Relaxed point defects in Zn2SSe (R3m)

Each is one defect in a periodic cell, named by the atoms that it adds and removes. Nearby atoms may have rearranged, and its site needn't be the most stable one. Unless it was free, the lattice is the bulk crystal's, which may come from another functional.

One S vacancy (S11Se12Zn24, charge +2), relaxed in r2SCAN:
47
Lattice="-7.8167 2.2565 -6.3877 -1.9542 -7.8977 -6.3877 -9.7709 1.1282 6.3877" pbc="T T T"
Zn -9.76 -2.786 -9.542
Se -3.967 -6.731 -7.28
Se -13.685 -3.384 -7.272
Se -9.767 -3.403 -7.264
Se -5.848 -3.382 -7.277
Se -7.811 -0.073 -7.281
Zn -15.623 -4.554 -6.429
Zn -11.761 -4.506 -6.409
Zn -7.777 -4.489 -6.41
Zn -13.682 -1.139 -6.394
Zn -9.816 -1.126 -6.393
S -15.589 -4.489 -4.096
S -11.704 -4.537 -4.084
S -7.79 -4.5 -4.09
S -3.937 -4.504 -4.09
S -9.784 -1.19 -4.072
S -5.864 -1.154 -4.09
S -17.541 -1.11 -4.091
S -13.677 -1.133 -4.079
S -11.784 2.265 -4.074
Zn -13.647 -5.633 -3.378
Zn -9.727 -5.62 -3.386
Zn -11.768 -2.313 -3.366
Zn -3.912 -2.258 -3.364
Zn -13.747 1.109 -3.361
Zn -5.885 -5.638 -3.311
Zn -7.814 -2.28 -3.31
Zn -15.601 -2.246 -3.317
Zn -5.334 0.839 -3.15
Zn -10.32 0.806 -3.142
Se -9.725 -5.618 -0.909
Se -7.816 -2.277 -0.887
Se -3.919 -2.268 -0.91
Se -11.709 -2.232 -0.915
Se -13.649 1.118 -0.909
Se -9.746 1.127 -0.873
Se -5.872 1.139 -0.873
Zn -9.798 -3.361 -0.037
Zn -13.641 -3.338 -0.032
Zn -7.813 -0.054 -0.021
Zn -15.574 0 -0.03
Zn -11.715 -0.001 0.021
Zn -3.928 -0.046 -0.005
S -11.72 -0.003 2.341
S -7.819 0.024 2.303
Zn -9.738 -1.11 3.011
Zn -9.779 1.122 5.75

One S vacancy (S11Se12Zn24, charge -2), relaxed in r2SCAN:
47
Lattice="-7.8167 2.2565 -6.3877 -1.9542 -7.8977 -6.3877 -9.7709 1.1282 6.3877" pbc="T T T"
Zn -10.249 -3.908 -9.753
Se -13.655 -3.383 -7.309
Se -9.79 -3.352 -7.292
Se -5.856 -3.447 -7.319
Se -7.793 0.032 -7.278
Se -3.711 -6.91 -7.12
Zn -7.863 -4.56 -6.465
Zn -3.908 -4.607 -6.433
Zn -15.6 -4.502 -6.387
Zn -11.697 -4.516 -6.358
Zn -5.885 -1.189 -6.437
Zn -9.734 -1.097 -6.369
Zn -7.418 1.984 -5.601
S -15.5 -4.556 -4.052
S -7.894 -4.498 -4.105
S -3.982 -4.475 -4.099
S -5.835 -1.224 -4.109
S -13.677 -1.127 -4.086
S -11.7 -4.456 -4.027
S -17.687 -1.267 -4.05
S -9.726 -0.928 -4.048
Zn -6.002 1.172 -3.792
Zn -5.933 -5.595 -3.406
Zn -15.674 -2.299 -3.397
Zn -3.896 -2.265 -3.363
Zn -7.862 -2.209 -3.397
Zn -11.636 -2.144 -3.358
Zn -13.7 1.138 -3.376
Zn -9.523 1.85 -3.418
Zn -9.803 -5.671 -3.301
Zn -13.596 -5.662 -3.197
Se -5.892 1.144 -1.118
Se -11.712 -2.257 -0.889
Se -7.83 -2.26 -0.906
Se -3.896 -2.232 -0.9
Se -13.679 1.123 -0.907
Se -9.764 1.159 -0.932
Se -9.791 -5.698 -0.84
Zn -7.788 0.032 -0.069
Zn -3.922 0.09 -0.111
Zn -9.767 -3.434 0.017
Zn -5.854 -3.375 -0.043
Zn -11.706 0.013 -0.029
S -4.016 0.066 2.246
S -11.697 0.002 2.318
S -7.85 -0.024 2.282
Zn -9.805 -1.255 3.032

One S vacancy (S11Se12Zn24, charge -3, atomic moments summing to 0.5 μB), loosely relaxed in r2SCAN:
47
Lattice="-7.8167 2.2565 -6.3877 -1.9542 -7.8977 -6.3877 -9.7709 1.1282 6.3877" pbc="T T T"
Zn -9.488 -5.746 -11.587
Zn -10.198 -3.959 -10.001
Se -9.798 -3.397 -7.422
Se -13.673 -3.388 -7.308
Se -5.866 -3.397 -7.318
Se -3.757 -6.88 -7.167
Se -7.814 0.137 -7.191
Zn -7.874 -4.537 -6.501
Zn -3.938 -4.601 -6.433
Zn -15.65 -4.48 -6.383
Zn -11.684 -4.52 -6.399
Zn -9.707 -1.16 -6.434
Zn -5.922 -1.133 -6.418
S -15.476 -4.514 -4.057
S -11.698 -4.503 -4.062
S -7.879 -4.5 -4.132
S -4.001 -4.496 -4.099
S -5.81 -1.236 -4.09
S -17.558 -1.108 -4.053
S -13.651 -1.114 -4.088
S -9.763 -1.091 -4.092
S -11.853 2.306 -4.126
Zn -5.973 1.152 -3.715
Zn -9.493 1.571 -3.553
Zn -5.936 -5.62 -3.409
Zn -15.648 -2.254 -3.404
Zn -3.886 -2.298 -3.357
Zn -11.661 -2.228 -3.364
Zn -7.835 -2.23 -3.408
Zn -13.715 1.152 -3.37
Zn -9.774 -5.635 -3.262
Zn -13.623 -5.658 -3.225
Se -5.881 1.133 -1.081
Se -9.771 1.147 -0.958
Se -11.726 -2.266 -0.888
Se -7.815 -2.249 -0.916
Se -3.884 -2.242 -0.897
Se -13.684 1.132 -0.895
Se -9.839 -5.686 -0.812
Zn -7.802 0.045 -0.054
Zn -3.914 0.083 -0.086
Zn -9.756 -3.425 0.029
Zn -5.846 -3.377 -0.045
Zn -11.705 0.011 -0.027
S -11.698 -0.004 2.322
S -7.844 0.024 2.295
Zn -9.759 -1.178 3.118

One Se vacancy (S12Se11Zn24, charge +2), relaxed in r2SCAN:
47
Lattice="-7.8167 2.2565 -6.3877 -1.9542 -7.8977 -6.3877 -9.7709 1.1282 6.3877" pbc="T T T"
S -9.756 -5.636 -10.403
Zn -9.813 -3.368 -9.719
Se -3.884 -6.731 -7.289
Se -9.768 -3.379 -7.276
Se -5.848 -3.372 -7.285
Se -13.713 -3.33 -7.309
Se -7.772 0.001 -7.291
Zn -11.75 -4.491 -6.453
Zn -7.799 -4.503 -6.44
Zn -13.633 -1.096 -6.359
Zn -9.769 -1.127 -6.421
Zn -5.854 -1.149 -6.357
Zn -3.932 -4.497 -6.35
Zn -15.233 -4.743 -6.218
Zn -8.223 2.02 -6.201
S -11.751 -4.502 -4.089
S -7.817 -4.514 -4.085
S -13.66 -1.119 -4.054
S -9.764 -1.11 -4.086
S -5.875 -1.142 -4.055
S -11.705 2.254 -4.082
S -15.635 -4.505 -4.022
S -3.925 -4.511 -4.048
S -17.591 -1.132 -4.024
Zn -9.784 -5.644 -3.923
Zn -5.87 -5.672 -3.389
Zn -11.692 -2.235 -3.385
Zn -7.85 -2.248 -3.394
Zn -13.642 1.144 -3.386
Zn -13.672 -5.694 -3.345
Zn -3.928 -2.26 -3.343
Zn -15.599 -2.227 -3.344
Zn -9.783 1.119 -3.305
Zn -5.862 1.083 -3.336
Se -11.75 -2.292 -0.922
Se -7.791 -2.308 -0.924
Se -3.889 -2.238 -0.899
Se -13.717 1.133 -0.925
Se -9.788 1.121 -0.87
Se -5.859 1.13 -0.894
Zn -7.809 -0.029 -0.069
Zn -11.757 -0.016 -0.04
Zn -3.911 0.011 -0.029
Zn -9.774 -2.911 0.17
S -11.743 -0.016 2.299
S -7.814 -0.022 2.296
Zn -9.8 -1.097 3.042

One Se vacancy (S12Se11Zn24, charge -2), relaxed in r2SCAN:
47
Lattice="-7.8167 2.2565 -6.3877 -1.9542 -7.8977 -6.3877 -9.7709 1.1282 6.3877" pbc="T T T"
S -9.772 -5.604 -10.416
Zn -9.75 -3.374 -9.664
Se -3.874 -6.744 -7.31
Se -5.905 -3.367 -7.3
Zn -16.195 -4.238 -7.182
Se -13.714 -3.461 -7.249
Se -9.787 -3.297 -7.204
Se -7.745 0.327 -7.201
Zn -7.854 -4.554 -6.428
Zn -9.661 -0.98 -6.392
Zn -11.718 -4.511 -6.265
S -15.699 -4.477 -4.256
S -7.761 -4.538 -4.107
S -3.884 -4.509 -4.082
S -13.658 -1.197 -4.098
S -5.876 -1.133 -4.073
S -11.718 2.243 -4.075
S -17.606 -1.073 -3.973
S -9.753 -1.119 -4.049
S -11.613 -4.594 -3.942
Zn -13.736 -5.54 -3.413
Zn -15.674 -2.304 -3.391
Zn -3.905 -2.244 -3.368
Zn -13.688 1.04 -3.357
Zn -5.837 1.172 -3.387
Zn -5.819 -5.636 -3.313
Zn -11.715 -2.326 -3.32
Zn -7.812 -2.31 -3.319
Zn -9.75 1.147 -3.337
Zn -9.394 -5.938 -2.933
Se -7.992 -2.5 -0.866
Se -3.913 -2.262 -0.893
Se -11.698 -2.248 -0.859
Se -9.754 1.142 -0.869
Se -5.885 1.06 -0.912
Se -13.686 1.16 -0.918
Zn -13.7 -3.355 -0.057
Zn -5.899 -3.439 -0.06
Zn -7.871 -0.186 -0.089
Zn -15.671 0.055 -0.066
Zn -11.275 -6.087 0.002
Zn -11.751 0.02 -0.013
Zn -3.869 0.02 -0.029
Zn -10.075 -3.961 0.069
S -7.794 -0.104 2.234
S -11.729 0.035 2.329
Zn -9.753 -1.087 3.123

One Se vacancy (S12Se11Zn24, charge -3, atomic moments summing to 0.5 μB), relaxed in r2SCAN:
47
Lattice="-7.8167 2.2565 -6.3877 -1.9542 -7.8977 -6.3877 -9.7709 1.1282 6.3877" pbc="T T T"
S -9.747 -5.632 -10.329
Zn -9.726 -3.369 -9.684
Zn -16.601 -4.194 -7.308
Se -13.872 -3.456 -7.259
Se -5.85 -3.356 -7.29
Se -3.73 -6.808 -7.203
Se -9.822 -3.332 -7.222
Se -7.779 0.234 -7.214
Zn -7.828 -4.532 -6.479
Zn -11.844 -4.487 -6.35
Zn -9.681 -1.032 -6.403
Zn -18.897 -4.019 -6.254
S -7.723 -4.478 -4.181
S -15.595 -4.519 -4.065
S -3.878 -4.507 -4.063
S -13.649 -1.165 -4.101
S -9.749 -1.116 -4.053
S -5.846 -1.114 -4.077
S -11.709 2.249 -4.057
S -11.647 -4.556 -4.021
S -17.575 -1.116 -4.016
Zn -15.639 -2.314 -3.371
Zn -3.888 -2.239 -3.36
Zn -13.685 -5.584 -3.287
Zn -5.846 -5.618 -3.302
Zn -11.719 -2.305 -3.313
Zn -7.784 -2.287 -3.342
Zn -13.714 1.078 -3.332
Zn -9.754 1.138 -3.309
Zn -5.776 1.173 -3.338
Zn -9.568 -5.692 -3.063
Se -7.979 -2.457 -0.9
Se -3.919 -2.266 -0.882
Se -11.685 -2.247 -0.861
Se -9.768 1.13 -0.854
Se -5.841 1.055 -0.87
Se -13.711 1.248 -0.905
Zn -10.036 -4.036 -0.094
Zn -5.918 -3.445 -0.071
Zn -7.855 -0.174 -0.074
Zn -15.642 0.068 -0.071
Zn -13.662 -3.386 -0.049
Zn -11.807 0.03 -0.03
Zn -3.806 0.021 -0.008
S -7.812 -0.08 2.222
S -11.71 0.015 2.336
Zn -9.735 -1.14 3.093

One interstitial S atom (S13Se12Zn24, charge -2), loosely relaxed in r2SCAN:
49
Lattice="-7.8167 2.2565 -6.3877 -1.9542 -7.8977 -6.3877 -9.7709 1.1282 6.3877" pbc="T T T"
S -9.801 -5.669 -10.388
Zn -9.511 -3.462 -9.658
Se -5.724 -3.306 -7.357
Se -3.911 -6.75 -7.291
Se -13.661 -3.369 -7.314
Se -7.797 -0.028 -7.277
Se -7.777 -6.634 -7.196
Se -9.629 -3.434 -7.191
Zn -15.628 -4.484 -6.412
Zn -11.684 -4.483 -6.428
Zn -9.767 -1.156 -6.426
Zn -7.904 2.197 -6.304
Zn -7.634 -4.413 -6.031
S -6.102 -3.46 -4.206
S -13.524 -1.025 -4.161
S -3.398 -4.567 -4.095
S -11.941 -4.509 -4.097
S -15.585 -4.311 -4.094
S -17.42 -1.193 -4.077
S -9.72 -1.158 -4.081
S -5.544 -0.61 -4.121
S -11.702 2.324 -4.096
S -8.526 -4.964 -3.893
Zn -4.035 -2.335 -3.483
Zn -13.837 -5.674 -3.371
Zn -6.209 -5.568 -3.368
Zn -11.673 -2.259 -3.39
Zn -15.402 -2.115 -3.36
Zn -13.644 1.206 -3.398
Zn -8.036 -2.685 -3.328
Zn -9.79 1.114 -3.328
Zn -5.775 1.416 -3.272
Zn -10.347 -5.979 -3.221
Se -3.858 -2.238 -0.968
Se -13.609 1.185 -0.965
Se -7.808 -2.254 -0.913
Se -11.647 -2.236 -0.949
Se -9.75 1.141 -0.886
Se -9.877 -5.708 -0.797
Zn -5.812 -3.353 -0.11
Zn -13.585 -3.359 0.05
Zn -9.749 -3.409 -0.008
Zn -11.711 0.007 -0.014
Zn -7.773 0.025 -0.044
Zn -3.914 0.004 -0.048
Zn -15.545 0.067 0.052
S -7.923 -0.2 2.287
S -11.7 0.001 2.298
Zn -9.868 -1.25 3.035

One interstitial S atom (S13Se12Zn24, charge -1, atomic moments summing to 0.7 μB), loosely relaxed in r2SCAN:
49
Lattice="-7.8167 2.2565 -6.3877 -1.9542 -7.8977 -6.3877 -9.7709 1.1282 6.3877" pbc="T T T"
S -9.789 -5.726 -10.442
Zn -9.665 -3.518 -9.704
Se -3.903 -6.786 -7.314
Se -13.681 -3.356 -7.322
Se -9.764 -3.42 -7.258
Se -5.86 -3.409 -7.251
Se -7.804 -0.06 -7.247
Zn -15.62 -4.519 -6.42
Zn -11.756 -4.508 -6.418
Zn -9.777 -1.171 -6.384
Zn -7.858 2.197 -6.375
Zn -7.846 -4.547 -6.311
S -5.122 -0.526 -4.361
S -3.644 -4.634 -4.096
S -11.823 -4.535 -4.086
S -15.552 -4.357 -4.085
S -13.626 -1.063 -4.105
S -11.667 2.389 -4.099
S -8.196 -4.85 -4.045
S -17.541 -1.221 -4.011
S -9.841 -1.148 -4.05
S -6.131 -2.848 -3.867
Zn -13.744 -5.692 -3.385
Zn -5.885 -5.295 -3.386
Zn -11.779 -2.285 -3.357
Zn -13.564 1.21 -3.445
Zn -10.067 -5.884 -3.305
Zn -3.83 -2.327 -3.343
Zn -15.516 -2.18 -3.302
Zn -9.832 1.135 -3.341
Zn -5.809 1.324 -3.302
Zn -8.226 -2.57 -3.209
Se -13.579 1.166 -1.031
Se -9.823 -5.706 -0.86
Se -11.714 -2.276 -0.905
Se -3.877 -2.254 -0.884
Se -9.775 1.128 -0.893
Se -5.867 1.11 -0.887
Se -7.912 -2.301 -0.797
Zn -5.866 -3.376 -0.058
Zn -15.539 0.022 -0.08
Zn -13.656 -3.412 0.002
Zn -11.721 -0.02 -0.005
Zn -7.845 -0.018 -0.02
Zn -3.891 0.006 -0.018
Zn -9.829 -3.459 0.066
S -7.848 -0.157 2.306
S -11.598 -0.049 2.319
Zn -9.76 -1.247 3.067

One interstitial Se atom (S12Se13Zn24, charge -2), loosely relaxed in r2SCAN:
49
Lattice="-7.8167 2.2565 -6.3877 -1.9542 -7.8977 -6.3877 -9.7709 1.1282 6.3877" pbc="T T T"
S -9.8 -5.684 -10.373
Zn -9.513 -3.469 -9.655
Se -5.705 -3.307 -7.416
Se -3.912 -6.747 -7.282
Se -13.669 -3.381 -7.318
Se -7.791 -0.037 -7.253
Se -7.783 -6.644 -7.183
Se -9.637 -3.435 -7.188
Zn -15.635 -4.495 -6.408
Zn -11.692 -4.481 -6.417
Zn -9.766 -1.161 -6.414
Zn -7.915 2.189 -6.288
Zn -7.654 -4.424 -6.043
Se -6.122 -3.433 -4.253
S -13.52 -1.021 -4.203
S -5.408 -0.578 -4.153
S -11.956 -4.495 -4.09
S -3.347 -4.507 -4.107
S -15.59 -4.301 -4.096
S -17.419 -1.2 -4.075
S -9.752 -1.148 -4.075
S -11.702 2.313 -4.098
S -8.589 -4.993 -3.872
Zn -3.883 -2.269 -3.482
Zn -13.847 -5.647 -3.36
Zn -6.314 -5.625 -3.357
Zn -11.702 -2.25 -3.385
Zn -15.382 -2.106 -3.403
Zn -13.639 1.191 -3.41
Zn -8.163 -2.724 -3.299
Zn -9.796 1.114 -3.315
Zn -5.776 1.406 -3.254
Zn -10.402 -6 -3.181
Se -3.842 -2.233 -0.977
Se -13.597 1.185 -0.983
Se -7.821 -2.257 -0.906
Se -11.642 -2.226 -0.95
Se -9.746 1.148 -0.881
Se -9.89 -5.716 -0.775
Zn -5.807 -3.358 -0.154
Zn -9.759 -3.412 0.002
Zn -13.586 -3.344 0.04
Zn -15.526 0.042 0.036
Zn -11.705 0.014 -0.017
Zn -7.784 0.019 -0.029
Zn -3.91 0.005 -0.046
S -7.915 -0.205 2.298
S -11.623 0.032 2.3
Zn -9.836 -1.271 3.057

One interstitial Se atom (S12Se13Zn24, charge -1, atomic moments summing to 0.7 μB), loosely relaxed in r2SCAN:
49
Lattice="-7.8167 2.2565 -6.3877 -1.9542 -7.8977 -6.3877 -9.7709 1.1282 6.3877" pbc="T T T"
S -9.79 -5.736 -10.43
Zn -9.667 -3.527 -9.689
Se -3.893 -6.799 -7.315
Se -13.687 -3.366 -7.328
Se -5.841 -3.421 -7.303
Se -9.752 -3.425 -7.24
Se -7.784 -0.082 -7.225
Zn -3.891 -4.553 -6.382
Zn -15.622 -4.547 -6.426
Zn -11.756 -4.503 -6.413
Zn -9.778 -1.17 -6.384
Zn -7.854 2.178 -6.364
Zn -7.819 -4.53 -6.287
S -4.993 -0.441 -4.363
S -3.642 -4.643 -4.089
S -11.842 -4.528 -4.083
S -15.543 -4.326 -4.097
S -9.894 -1.133 -4.053
S -13.627 -1.047 -4.137
S -11.666 2.388 -4.111
S -8.219 -4.853 -4.018
Se -6.162 -2.786 -3.956
S -17.556 -1.221 -4.009
Zn -13.761 -5.687 -3.386
Zn -5.885 -5.376 -3.397
Zn -13.563 1.211 -3.446
Zn -10.098 -5.882 -3.298
Zn -11.817 -2.282 -3.348
Zn -3.758 -2.312 -3.344
Zn -15.51 -2.154 -3.342
Zn -9.834 1.137 -3.33
Zn -5.801 1.343 -3.291
Zn -8.327 -2.566 -3.173
Se -13.585 1.142 -1.042
Se -9.827 -5.719 -0.855
Se -11.725 -2.28 -0.898
Se -3.875 -2.252 -0.895
Se -9.77 1.133 -0.888
Se -5.871 1.121 -0.878
Se -7.929 -2.305 -0.786
Zn -5.869 -3.377 -0.091
Zn -15.534 -0.018 -0.023
Zn -11.717 -0.019 -0.008
Zn -7.844 -0.018 -0.015
Zn -3.892 0.01 -0.036
Zn -9.85 -3.474 0.072
S -7.84 -0.152 2.31
S -11.553 -0.048 2.317
Zn -9.731 -1.258 3.083

S in place of one Zn atom (S13Se12Zn23, charge +2), relaxed in r2SCAN:
48
Lattice="-7.8167 2.2565 -6.3877 -1.9542 -7.8977 -6.3877 -9.7709 1.1282 6.3877" pbc="T T T"
S -9.764 -5.64 -10.189
Zn -9.789 -3.369 -9.688
Se -3.883 -6.785 -7.355
Se -7.818 0.025 -7.351
Se -13.724 -3.383 -7.276
Se -5.877 -3.397 -7.273
Se -9.74 -3.319 -7.242
Zn -15.605 -4.575 -6.355
Zn -11.729 -4.474 -6.428
Zn -7.837 -4.528 -6.378
Zn -13.69 -1.137 -6.38
Zn -9.854 -1.105 -6.31
S -11.73 -4.482 -4.093
S -7.827 -4.513 -4.056
S -13.676 -1.128 -4.061
S -15.646 -4.509 -4.048
S -3.917 -4.526 -4.046
S -17.596 -1.139 -4.047
S -9.77 -1.101 -4.023
S -5.882 -1.127 -4.042
S -11.706 2.257 -4.027
Zn -9.793 -5.654 -3.548
Zn -13.666 -5.644 -3.53
Zn -3.94 -2.271 -3.357
Zn -15.616 -2.245 -3.358
Zn -11.728 -2.237 -3.356
Zn -13.664 1.118 -3.362
Zn -5.884 -5.643 -3.345
Zn -7.84 -2.261 -3.345
Zn -9.781 1.131 -3.266
Zn -5.853 1.108 -3.298
Se -9.782 -5.646 -0.993
Se -7.835 -2.294 -0.89
Se -3.921 -2.264 -0.902
Se -11.728 -2.248 -0.9
Se -13.681 1.122 -0.904
Se -5.79 1.119 -0.854
Se -9.749 1.143 -0.832
Zn -13.656 -3.309 0.046
Zn -9.808 -3.32 0.034
Zn -11.716 0.012 -0.023
Zn -7.787 -0.021 -0.04
Zn -3.922 -0.079 0.072
Zn -15.553 -0.028 0.051
S -11.754 -0.012 2.308
S -7.796 -0.02 2.297
Zn -9.774 -1.112 2.864
S -9.752 1.137 6.188

Zn in place of one S atom (S11Se12Zn25, charge +4), relaxed in r2SCAN:
48
Lattice="-7.8167 2.2565 -6.3877 -1.9542 -7.8977 -6.3877 -9.7709 1.1282 6.3877" pbc="T T T"
Zn -9.753 -2.715 -9.638
Zn -9.774 -5.646 -7.757
Se -3.957 -6.727 -7.316
Se -13.734 -3.354 -7.325
Se -9.771 -3.336 -7.295
Se -5.795 -3.345 -7.334
Se -7.809 -0.062 -7.317
Zn -15.64 -4.541 -6.447
Zn -7.636 -4.412 -6.357
Zn -13.707 -1.145 -6.382
Zn -11.905 -4.417 -6.336
Zn -9.81 -0.895 -6.341
S -15.571 -4.475 -4.127
S -11.698 -4.54 -4.076
S -7.795 -4.501 -4.094
S -3.944 -4.497 -4.127
S -9.792 -1.207 -4.085
S -5.865 -1.168 -4.132
S -17.525 -1.094 -4.125
S -13.676 -1.129 -4.09
S -11.805 2.279 -4.085
Zn -13.652 -5.627 -3.405
Zn -9.722 -5.618 -3.379
Zn -11.792 -2.316 -3.386
Zn -7.8 -2.275 -3.354
Zn -3.919 -2.264 -3.407
Zn -15.605 -2.24 -3.365
Zn -13.763 1.097 -3.389
Zn -5.872 -5.618 -3.349
Zn -5.269 0.804 -3.251
Zn -10.39 0.773 -3.196
Se -3.956 -2.284 -0.95
Se -9.726 -5.615 -0.927
Se -7.817 -2.32 -0.941
Se -11.698 -2.248 -0.944
Se -13.656 1.145 -0.947
Se -9.809 1.105 -0.881
Se -5.816 1.101 -0.908
Zn -9.797 -3.377 -0.055
Zn -13.632 -3.347 -0.059
Zn -15.577 0.025 -0.064
Zn -7.822 -0.205 0.049
Zn -3.72 -0.15 0.048
Zn -11.955 -0.134 0.093
S -11.726 -0.001 2.347
S -7.823 0.033 2.309
Zn -9.743 -1.112 2.981
Zn -9.766 1.132 5.73

Zn in place of one S atom (S11Se12Zn25, charge -2), relaxed in r2SCAN:
48
Lattice="-7.8167 2.2565 -6.3877 -1.9542 -7.8977 -6.3877 -9.7709 1.1282 6.3877" pbc="T T T"
Zn -9.226 -5.327 -12.056
Zn -9.804 -3.398 -10.327
Zn -9.952 -5.746 -9.847
Se -9.763 -3.402 -7.417
Se -13.61 -3.381 -7.288
Se -5.884 -3.405 -7.306
Se -3.754 -6.87 -7.115
Se -7.824 0.179 -7.112
Zn -3.967 -4.584 -6.416
Zn -15.541 -4.506 -6.382
Zn -11.651 -4.527 -6.401
Zn -7.867 -4.548 -6.45
Zn -9.718 -1.174 -6.408
Zn -5.951 -1.158 -6.418
Zn -13.666 -1.133 -6.377
S -15.477 -4.52 -4.052
S -7.819 -4.512 -4.099
S -4.007 -4.44 -4.091
S -5.849 -1.253 -4.09
S -17.516 -0.992 -4.053
S -11.717 -4.544 -4.039
S -9.853 -1.226 -4.044
S -13.694 -1.131 -4.04
S -11.852 2.235 -4.046
Zn -5.892 1.106 -3.949
Zn -5.873 -5.67 -3.368
Zn -9.749 -5.626 -3.36
Zn -15.661 -2.272 -3.364
Zn -7.847 -2.25 -3.357
Zn -11.766 -2.311 -3.311
Zn -3.964 -2.29 -3.254
Zn -13.754 1.132 -3.311
Zn -13.629 -5.674 -3.175
Zn -9.952 1.024 -3.183
Se -5.875 1.14 -1.036
Se -9.622 -5.554 -0.913
Se -7.77 -2.206 -0.891
Se -11.754 -2.272 -0.843
Se -3.894 -2.246 -0.816
Se -13.709 1.111 -0.842
Se -9.905 1.047 -0.671
Zn -9.72 -3.304 0.005
Zn -7.785 0.064 -0.009
Zn -3.924 0.073 -0.023
Zn -11.834 -0.061 0.174
S -7.849 0.023 2.351
S -11.775 -0.032 2.479
Zn -9.776 -1.078 3.219

Zn in place of one S atom (S11Se12Zn25, charge -4), loosely relaxed in r2SCAN:
48
Lattice="-7.8167 2.2565 -6.3877 -1.9542 -7.8977 -6.3877 -9.7709 1.1282 6.3877" pbc="T T T"
Zn -9.866 -5.692 -11.705
Zn -9.702 -3.6 -10.385
Zn -9.803 -5.653 -9.151
Se -3.83 -6.836 -7.261
Se -13.624 -3.374 -7.278
Se -5.874 -3.393 -7.304
Se -7.828 0.096 -7.258
Se -9.76 -3.315 -7.242
Zn -15.649 -4.449 -6.466
Zn -3.961 -4.603 -6.413
Zn -11.644 -4.544 -6.379
Zn -7.864 -4.542 -6.421
Zn -13.649 -1.119 -6.388
Zn -5.955 -1.133 -6.41
Zn -9.691 -1.127 -6.313
S -15.509 -4.467 -4.139
S -7.774 -4.484 -4.068
S -3.938 -4.478 -4.083
S -5.844 -1.169 -4.08
S -17.481 -1.041 -4.139
S -11.72 -4.555 -4.038
S -9.832 -1.235 -3.978
S -13.661 -1.115 -4.041
Zn -6.022 1.299 -3.989
S -11.843 2.254 -3.973
Zn -9.66 1.185 -3.896
Zn -5.83 -5.64 -3.362
Zn -15.642 -2.264 -3.377
Zn -7.797 -2.222 -3.358
Zn -13.706 -5.645 -3.274
Zn -9.711 -5.604 -3.3
Zn -11.749 -2.327 -3.302
Zn -3.977 -2.298 -3.301
Zn -13.757 1.151 -3.302
Se -9.815 -5.669 -0.909
Se -7.775 -2.216 -0.886
Se -5.789 1.099 -0.851
Se -11.748 -2.269 -0.842
Se -3.876 -2.244 -0.827
Se -13.697 1.114 -0.843
Se -9.841 1.085 -0.794
Zn -9.721 -3.431 -0.079
Zn -7.798 0.085 0.009
Zn -11.746 -0.014 0.111
Zn -3.863 0.058 0.081
S -7.855 0.029 2.349
S -11.782 -0.032 2.419
Zn -9.789 -1.146 3.116

Zn in place of one S atom (S11Se12Zn25, charge -3, atomic moments summing to 0.6 μB), loosely relaxed in r2SCAN:
48
Lattice="-7.8167 2.2565 -6.3877 -1.9542 -7.8977 -6.3877 -9.7709 1.1282 6.3877" pbc="T T T"
Zn -9.774 -5.647 -11.752
Zn -9.708 -3.462 -10.354
Zn -9.743 -5.625 -9.371
Se -13.631 -3.386 -7.284
Se -9.777 -3.389 -7.322
Se -5.893 -3.406 -7.304
Se -3.819 -6.855 -7.173
Se -7.841 0.117 -7.178
Zn -11.668 -4.562 -6.373
Zn -3.964 -4.581 -6.415
Zn -15.631 -4.465 -6.435
Zn -7.872 -4.547 -6.399
Zn -9.727 -1.175 -6.388
Zn -5.948 -1.151 -6.415
S -15.457 -4.486 -4.1
S -7.792 -4.494 -4.055
S -3.954 -4.456 -4.088
S -5.831 -1.201 -4.088
S -13.668 -1.121 -4.052
S -17.476 -0.987 -4.097
S -11.704 -4.55 -4.029
S -9.83 -1.23 -4.043
Zn -5.898 1.217 -3.962
S -11.848 2.257 -4.039
Zn -9.72 1.16 -3.677
Zn -5.835 -5.651 -3.365
Zn -15.647 -2.264 -3.372
Zn -7.81 -2.222 -3.359
Zn -9.719 -5.602 -3.261
Zn -11.747 -2.308 -3.315
Zn -3.952 -2.288 -3.299
Zn -13.743 1.14 -3.316
Zn -13.642 -5.663 -3.223
Se -11.747 -2.274 -0.85
Se -7.795 -2.222 -0.893
Se -13.708 1.114 -0.853
Se -5.868 1.121 -0.933
Se -9.812 -5.669 -0.846
Se -3.897 -2.251 -0.841
Se -9.858 1.073 -0.821
Zn -9.728 -3.414 -0.041
Zn -5.857 -3.386 -0.011
Zn -7.827 0.062 0.015
Zn -3.928 0.058 0.007
Zn -11.765 -0.023 0.097
S -11.761 -0.018 2.417
S -7.842 0.046 2.359
Zn -9.773 -1.081 3.161

Zn in place of one Se atom (S12Se11Zn25, charge +4), relaxed in r2SCAN:
48
Lattice="-7.8167 2.2565 -6.3877 -1.9542 -7.8977 -6.3877 -9.7709 1.1282 6.3877" pbc="T T T"
S -9.741 -5.62 -10.371
Zn -9.836 -3.356 -9.724
Se -3.877 -6.681 -7.293
Se -9.745 -3.375 -7.283
Se -5.838 -3.369 -7.287
Se -13.69 -3.291 -7.314
Se -7.834 0 -7.237
Zn -7.786 -4.464 -6.41
Zn -11.739 -4.425 -6.432
Zn -13.619 -1.075 -6.351
Zn -3.934 -4.473 -6.316
Zn -10.008 -1.252 -6.281
Zn -15.158 -4.662 -6.153
Zn -5.845 -1.255 -6.238
Zn -8.272 2.093 -6.145
S -11.755 -4.452 -4.08
S -7.798 -4.482 -4.073
S -13.655 -1.115 -4.05
S -11.655 2.311 -4.091
Zn -9.782 -5.539 -3.954
S -15.633 -4.473 -3.99
S -3.927 -4.485 -4.031
S -17.598 -1.152 -4.028
S -9.756 -1.079 -4.023
S -5.882 -1.109 -3.989
Zn -13.487 1.106 -3.5
Zn -5.862 -5.632 -3.378
Zn -11.687 -2.205 -3.355
Zn -7.846 -2.244 -3.366
Zn -13.66 -5.622 -3.33
Zn -3.96 -2.268 -3.315
Zn -15.595 -2.208 -3.334
Zn -5.844 1.124 -3.309
Zn -9.77 1.163 -3.301
Zn -15.644 1.998 -1.826
Se -11.754 -2.287 -0.908
Se -7.791 -2.325 -0.902
Se -3.892 -2.192 -0.881
Se -13.656 1.159 -0.882
Se -9.79 1.185 -0.858
Se -5.83 1.177 -0.871
Zn -7.797 -0.015 -0.331
Zn -3.884 0.053 -0.027
Zn -11.564 -0.112 0.054
Zn -9.777 -2.943 0.163
S -11.806 0.044 2.326
S -7.829 0.025 2.327
Zn -10 -1.19 2.987
